Relaxed structures from a DFT study of an O vacancy near the interface of amorphous HfO2 on amorphous InGaZnO4

They can include metastable forms and reference structures, such as a clean host or a free molecule. Learned potentials proposed many of the starting structures, and made any amorphous part.

A periodic cell (Ga20Hf40In20O159Zn20), relaxed in HSE06:
259
Lattice="11 0 0 0 11 0 0 0 26.3517" pbc="T T T"
O 7.869 1.064 0.051
O 6.048 8.412 0.106
In 1.709 9.328 0.243
O 4.352 5.737 0.427
O 5.173 0.088 0.459
Ga 0.865 4.337 0.718
O 3.427 8.294 0.655
In 9.524 2.159 0.896
O 10.379 5.608 0.877
Zn 5.226 2.024 1.003
O 0.191 7.981 1.117
O 7.657 9.791 1.511
Zn 6.981 7.508 1.594
O 7.188 5.433 1.692
In 4.834 9.578 1.812
O 0.739 10.308 1.849
In 1.879 1.047 1.923
In 9.699 9.555 1.873
O 0.772 2.857 1.995
O 1.845 5.385 1.96
Zn 7.27 0.599 2.07
O 3.647 2.149 2.2
Ga 9.001 5.519 2.238
In 3.637 6.615 2.205
O 8.788 7.462 2.308
O 6.619 2.427 2.357
Ga 0.652 6.775 2.455
O 9.237 3.672 2.647
O 9.255 0.883 2.655
O 5.355 7.764 2.768
O 3.204 10.448 2.821
Zn 2.944 3.783 2.881
Zn 6.199 4.216 2.916
O 1.983 7.841 3.1
O 4.501 4.894 3.441
O 5.858 10.855 3.398
O 10.471 5.936 3.625
Ga 1.628 9.627 3.575
Zn 4.234 0.934 3.72
In 0.106 3.856 3.805
Zn 8.147 2.454 3.851
O 10.309 9.309 3.926
O 1.235 0.615 4.098
O 7.687 5.996 4.523
In 9.126 7.612 4.519
In 10.205 0.391 4.602
O 2.001 4.03 4.568
In 5.807 7.208 4.731
O 3.694 6.853 4.919
Ga 6.85 10.399 4.852
O 6.772 3.283 5.036
O 7.299 8.667 4.963
O 8.187 0.689 5.244
O 10.233 2.634 5.209
O 3.756 1.701 5.408
O 2.046 9.428 5.427
In 3.656 4.85 5.517
Ga 7.274 4.824 5.885
In 2.023 0.642 6.11
Zn 5.435 2.163 6.113
Ga 3.015 8.027 6.113
O 5.999 0.098 6.339
O 5.661 5.647 6.268
O 9.932 7.506 6.459
O 10.973 10.781 6.495
O 4.767 8.497 6.684
Zn 0.403 8.812 6.725
Ga 10.673 3.028 6.962
Ga 7.759 0.983 7.109
O 0.099 4.762 7.354
O 8.338 4.886 7.391
O 1.841 7.407 7.359
O 3.352 4.456 7.518
Ga 9.78 6.064 7.547
Ga 4.891 10.153 7.476
O 1.024 1.92 7.665
O 6.498 2.243 7.739
Zn 5.578 6.991 7.686
O 3.144 10.698 7.68
O 9.223 2.178 7.813
Zn 1.786 5.564 8.02
O 8.498 10.609 8.081
In 10.433 0.403 8.471
O 7.182 7.342 8.678
O 0.596 9.517 8.776
In 7.824 3.465 8.957
O 5.767 10.419 9.036
Ga 4.238 4.493 9.232
O 4.525 6.41 9.178
Ga 2.366 10.015 9.235
Zn 2.021 2.28 9.313
O 10.184 6.594 9.31
In 7.584 9.235 9.277
Zn 5.495 1.416 9.531
O 3.923 2.686 9.639
O 6.153 4.5 9.942
Ga 10.859 8.253 9.915
O 2.382 5.408 9.991
O 3.64 8.912 9.96
O 2.151 0.494 10.251
O 7.21 1.975 10.353
Ga 3.181 7.119 10.4
O 10.129 0.751 10.486
In 6.334 6.603 10.492
O 9.315 8.973 10.602
O 8.973 3.952 10.739
Ga 9.617 5.671 10.845
O 0.916 2.917 10.863
O 1.367 7.885 10.919
O 6.549 8.813 11.111
Ga 4.931 9.794 11.093
O 5.152 0.596 11.334
In 8.335 0.671 11.433
Ga 1.71 4.419 11.534
Zn 0.744 0.666 11.574
O 8.137 6.429 11.62
O 4.552 6.795 11.748
Zn 6.987 3.413 11.759
In 3.499 1.706 11.917
O 0.088 5.388 11.903
O 3.461 4.054 12.039
In 10.185 3.196 12.463
In 8.507 8.429 12.528
Ga 1.013 8.243 12.726
Ga 4.459 5.315 12.794
O 4.173 9.379 12.754
O 0.971 10.065 12.85
O 8.149 2.142 12.977
O 6.121 4.502 13.125
O 8.409 10.499 13.117
O 0.111 1.512 13.315
O 10.37 7.606 13.302
O 1.979 6.864 13.526
O 1.179 3.908 13.565
Zn 7.656 5.776 13.648
Zn 5.458 8.336 13.621
O 7.151 7.641 13.842
O 9.401 4.649 13.896
Zn 2.883 10.18 13.892
Zn 10.483 10.71 14.022
Hf 0.268 5.718 14.086
Hf 1.829 2.021 14.486
O 4.294 5.773 14.598
Hf 7.689 1.052 14.727
O 3.314 0.654 15.069
O 1.895 8.909 15.074
O 5.997 2.37 15.172
Hf 5.396 4.285 15.42
Hf 2.963 7.221 15.376
O 9.184 0.023 15.525
O 4.646 8.417 15.459
O 0.792 0.233 15.618
O 7.174 5.209 15.608
O 8.82 2.471 15.729
O 3.419 3.125 15.74
O 1.664 5.644 15.824
O 10.195 6.058 15.834
O 6.158 10.889 15.753
O 0.705 2.71 15.933
Hf 8.987 4.463 16.102
Hf 4.721 1.374 16.384
Hf 10.322 1.321 16.688
Hf 5.921 9.084 16.849
Hf 1.118 9.612 16.842
O 7.517 7.96 16.972
O 10.685 8.17 17.225
O 2.308 7.747 17.287
Hf 1.932 3.44 17.406
O 5.385 4.392 17.392
Hf 0.526 6.323 17.421
O 10.81 4.257 17.519
O 8.257 4.685 17.948
O 5.072 7.446 17.925
O 10.487 10.602 17.884
O 5.901 1.511 18.038
O 2.459 10.328 18.097
O 3.509 2.281 18.157
Hf 6.678 6.113 18.189
Hf 8.976 8.706 18.229
O 9.327 1.944 18.349
O 1.07 1.97 18.48
O 5.101 9.945 18.518
O 2.046 5.165 18.551
O 7.878 10.348 18.572
Hf 3.513 8.503 19.003
Hf 5.218 3.224 19.163
Hf 9.825 3.778 19.261
O 10.547 6.079 19.305
O 8.064 7.177 19.281
Hf 2.556 0.849 19.587
Hf 6.291 0.267 19.749
Hf 9.627 0.404 19.667
O 1.617 7.823 19.741
O 5.798 5.308 19.753
O 9.935 8.954 20.021
O 6.817 2.518 20.195
O 4.528 1.289 20.318
Hf 1.342 5.797 20.382
O 0.514 0.175 20.543
O 8.623 4.741 20.521
O 2.952 9.952 20.542
O 0.422 4.024 20.677
O 4.219 7.605 20.659
O 9.706 2.194 20.768
O 4.132 3.825 20.779
O 8.066 0.177 20.935
Hf 9.224 6.642 20.94
Hf 0.75 9.15 21.075
O 2.26 1.985 21.312
O 5.965 9.913 21.437
Hf 4.642 5.718 21.603
Hf 7.517 3.559 21.763
O 0.127 7.001 21.757
Hf 0.388 2.241 21.855
O 7.919 7.817 21.9
O 2.515 5.931 21.985
Hf 4.157 9.219 22.23
Hf 4.095 2.327 22.3
O 6.484 5.212 22.298
Hf 7.872 9.773 22.401
O 2.063 8.692 22.592
O 10.067 9.57 22.57
O 4.012 0.22 22.815
O 6.126 2.429 22.877
O 8.912 5.592 22.853
O 5.069 7.388 23.079
O 4.119 4.282 23.204
O 8.671 2.89 23.282
O 0.59 0.817 23.437
O 0.375 3.391 23.512
Hf 1.514 6.967 23.455
Hf 7.222 6.723 23.569
O 8.486 0.096 24.015
O 7.215 8.765 24.114
O 3.223 2.1 24.265
Hf 9.669 4.411 24.358
Hf 10.376 10.423 24.38
O 3.951 9.268 24.48
O 6.096 0.317 24.567
Hf 7.266 2.009 24.59
O 0.072 6.025 24.584
O 2.941 6.349 24.691
Hf 4.101 0.236 24.849
O 5.865 5.846 24.891
O 0.606 8.631 24.889
Hf 1.183 2.06 24.991
Hf 3.98 4.373 25.171
O 8.48 6.352 25.245
Hf 4.565 7.438 25.322
O 8.214 3.613 25.619
O 5.535 3.076 25.729
Hf 7.262 10.032 25.781
O 10.775 0.808 25.908
O 10.725 3.335 25.934
Hf 10.143 7.277 25.863
O 9.289 9.242 25.88
O 2.24 3.693 25.986
O 2.363 0.382 26.105
Zn 6.834 4.837 26.25

A periodic cell (Ga20Hf40In20O159Zn20, charge +1, net moment 1 μB), relaxed in HSE06:
259
Lattice="11 0 0 0 11 0 0 0 26.3517" pbc="T T T"
O 7.871 1.065 0.061
O 6.042 8.415 0.107
In 1.699 9.327 0.244
O 4.348 5.735 0.421
O 5.163 0.089 0.466
O 3.42 8.295 0.649
Ga 0.861 4.326 0.714
In 9.538 2.142 0.908
O 10.376 5.601 0.865
Zn 5.215 2.022 1.005
O 0.184 7.971 1.118
O 7.66 9.788 1.511
Zn 6.969 7.507 1.595
O 7.18 5.434 1.68
In 4.824 9.576 1.816
In 1.875 1.039 1.925
In 9.693 9.528 1.881
O 0.729 10.299 1.857
O 0.748 2.839 1.986
O 1.837 5.369 1.966
Zn 7.264 0.595 2.08
O 3.635 2.152 2.208
Ga 8.996 5.512 2.221
In 3.624 6.614 2.185
O 8.773 7.449 2.321
O 6.588 2.42 2.385
Ga 0.645 6.766 2.459
O 9.224 3.67 2.634
O 9.235 0.891 2.678
O 5.337 7.755 2.769
O 3.195 10.449 2.83
Zn 2.947 3.788 2.896
Zn 6.181 4.223 2.884
O 1.981 7.829 3.101
O 5.853 10.84 3.409
O 4.502 4.907 3.459
O 10.461 5.925 3.624
Ga 1.625 9.615 3.577
Zn 4.24 0.939 3.718
In 0.094 3.844 3.793
Zn 8.139 2.46 3.854
O 10.289 9.288 3.936
O 1.208 0.606 4.103
O 7.661 5.967 4.541
In 9.102 7.588 4.53
In 10.182 0.368 4.607
O 1.988 4.017 4.577
In 5.784 7.161 4.722
Ga 6.829 10.366 4.868
O 3.675 6.842 4.962
O 7.265 8.63 4.98
O 6.789 3.241 5.091
O 10.197 2.646 5.204
O 8.175 0.643 5.268
O 3.749 1.694 5.415
O 2.037 9.422 5.432
In 3.63 4.84 5.54
Ga 7.258 4.803 5.914
In 2.01 0.623 6.088
Zn 5.435 2.143 6.115
Ga 2.997 8.028 6.141
O 5.636 5.615 6.3
O 5.984 0.077 6.362
O 9.906 7.489 6.476
O 10.953 10.749 6.51
O 4.738 8.496 6.727
Zn 0.369 8.793 6.749
Ga 10.628 3.051 6.951
Ga 7.736 0.963 7.111
O 0.062 4.763 7.44
O 8.316 4.879 7.43
O 1.815 7.428 7.397
Ga 4.864 10.152 7.5
O 0.991 1.922 7.61
O 3.298 4.468 7.554
Ga 9.741 6.081 7.603
Zn 5.571 6.993 7.692
O 3.118 10.716 7.693
O 6.473 2.212 7.777
O 9.195 2.17 7.802
Zn 1.752 5.592 8.063
O 8.459 10.608 8.128
In 10.398 0.399 8.456
O 7.189 7.332 8.679
O 0.554 9.529 8.843
In 7.812 3.435 8.978
O 5.727 10.411 9.08
Zn 2.022 2.305 9.166
Ga 4.241 4.523 9.222
O 4.518 6.431 9.204
Ga 2.335 10.001 9.227
In 7.559 9.22 9.313
O 10.167 6.639 9.365
Zn 5.52 1.406 9.518
O 3.924 2.692 9.604
O 6.13 4.49 9.947
O 3.605 8.901 9.943
Ga 10.849 8.291 10.037
O 2.411 5.401 10.072
O 2.147 0.493 10.244
O 7.189 1.95 10.408
O 10.103 0.878 10.452
In 6.342 6.588 10.488
Ga 3.163 7.133 10.454
O 8.967 3.934 10.746
O 9.272 9.027 10.67
O 1.216 2.827 10.897
Ga 9.592 5.664 10.857
O 1.365 7.862 11.008
Ga 4.885 9.822 11.049
O 6.474 8.785 11.117
O 5.009 0.632 11.338
In 8.357 0.633 11.449
Zn 0.687 0.586 11.528
In 3.38 1.842 11.607
Ga 1.725 4.434 11.598
O 8.132 6.441 11.645
Zn 7.016 3.381 11.795
O 4.568 6.747 11.79
O 0.04 5.272 11.911
O 3.482 3.964 12.145
In 10.151 3.182 12.526
In 8.55 8.445 12.611
O 0.499 9.984 12.645
O 4.121 9.309 12.685
Ga 4.504 5.259 12.817
Ga 1.032 8.276 12.853
O 8.227 2.138 12.989
O 8.14 10.505 13.137
O 6.164 4.48 13.153
O 0.204 1.532 13.285
O 10.375 7.506 13.34
Zn 5.465 8.197 13.387
O 1.986 6.795 13.512
O 1.22 3.913 13.564
Zn 7.684 5.778 13.677
O 9.392 4.634 13.94
O 7.15 7.63 13.874
Hf 0.244 5.703 14.108
Zn 10.575 10.752 14.095
Zn 3.414 10.016 14.268
Hf 1.863 2.05 14.493
O 4.332 5.793 14.606
Hf 7.715 1.007 14.725
O 1.832 8.896 14.929
O 3.414 0.729 15
O 6.055 2.389 15.195
Hf 2.945 7.182 15.335
O 4.551 8.55 15.339
Hf 5.43 4.292 15.438
O 9.258 0.021 15.495
O 0.884 0.279 15.618
O 8.869 2.453 15.737
O 3.447 3.151 15.744
O 7.186 5.236 15.655
O 1.663 5.631 15.833
O 6.167 10.898 15.762
O 0.741 2.747 15.908
O 10.193 6.04 15.865
Hf 8.995 4.438 16.138
Hf 4.777 1.419 16.414
Hf 10.384 1.354 16.72
Hf 5.895 9.063 16.79
Hf 1.117 9.612 16.809
O 7.504 7.974 16.959
O 2.288 7.78 17.216
O 10.681 8.173 17.205
Hf 1.961 3.458 17.404
O 5.398 4.359 17.4
Hf 0.523 6.329 17.435
O 10.813 4.232 17.53
O 5.032 7.413 17.799
O 10.527 10.604 17.858
O 8.248 4.663 17.971
O 2.482 10.318 18.047
O 5.936 1.507 18.052
O 3.53 2.288 18.156
Hf 6.684 6.102 18.164
Hf 8.972 8.703 18.217
O 1.086 1.94 18.408
O 9.341 1.929 18.355
O 2.055 5.18 18.544
O 5.137 9.909 18.483
O 7.917 10.363 18.573
Hf 3.515 8.492 18.971
Hf 5.239 3.222 19.186
Hf 9.827 3.76 19.278
O 10.544 6.071 19.299
O 8.064 7.17 19.263
Hf 2.568 0.835 19.572
Hf 9.638 0.38 19.668
O 5.795 5.32 19.734
O 1.616 7.815 19.697
Hf 6.31 0.25 19.753
O 9.94 8.971 19.998
O 6.833 2.519 20.213
O 4.543 1.277 20.306
Hf 1.343 5.794 20.383
O 0.543 0.161 20.517
O 8.628 4.729 20.527
O 2.971 9.943 20.502
O 4.228 7.598 20.616
O 0.439 4.012 20.662
O 9.732 2.172 20.768
O 4.142 3.822 20.781
O 8.074 0.174 20.938
Hf 9.22 6.63 20.937
Hf 0.754 9.142 21.052
O 2.272 1.977 21.286
O 5.973 9.902 21.421
Hf 4.642 5.723 21.596
O 0.128 7.002 21.739
Hf 7.519 3.562 21.784
Hf 0.406 2.23 21.858
O 7.928 7.814 21.895
O 2.518 5.939 21.977
Hf 4.162 9.217 22.214
Hf 4.101 2.321 22.302
O 6.479 5.215 22.29
Hf 7.88 9.769 22.404
O 2.069 8.692 22.564
O 10.07 9.572 22.555
O 4.02 0.213 22.805
O 8.906 5.578 22.847
O 6.126 2.432 22.888
O 5.061 7.388 23.056
O 4.112 4.279 23.2
O 8.68 2.874 23.285
O 0.599 0.808 23.432
O 0.384 3.384 23.507
Hf 1.516 6.974 23.454
Hf 7.222 6.721 23.565
O 8.488 0.085 24.02
O 7.206 8.761 24.109
O 3.223 2.09 24.258
Hf 9.672 4.402 24.357
Hf 10.379 10.417 24.375
O 3.948 9.262 24.467
O 6.097 0.314 24.575
Hf 7.268 2.007 24.6
O 0.072 6.022 24.568
O 2.939 6.352 24.686
Hf 4.101 0.228 24.848
O 5.86 5.853 24.881
O 0.612 8.625 24.88
Hf 1.185 2.052 24.991
Hf 3.976 4.371 25.167
O 8.48 6.354 25.236
Hf 4.562 7.442 25.315
O 8.207 3.62 25.609
O 5.53 3.078 25.735
Hf 7.267 10.027 25.782
O 10.779 0.795 25.904
O 10.72 3.323 25.928
Hf 10.145 7.271 25.852
O 9.291 9.231 25.872
O 2.238 3.687 25.984
O 2.363 0.376 26.107
Zn 6.828 4.84 26.236
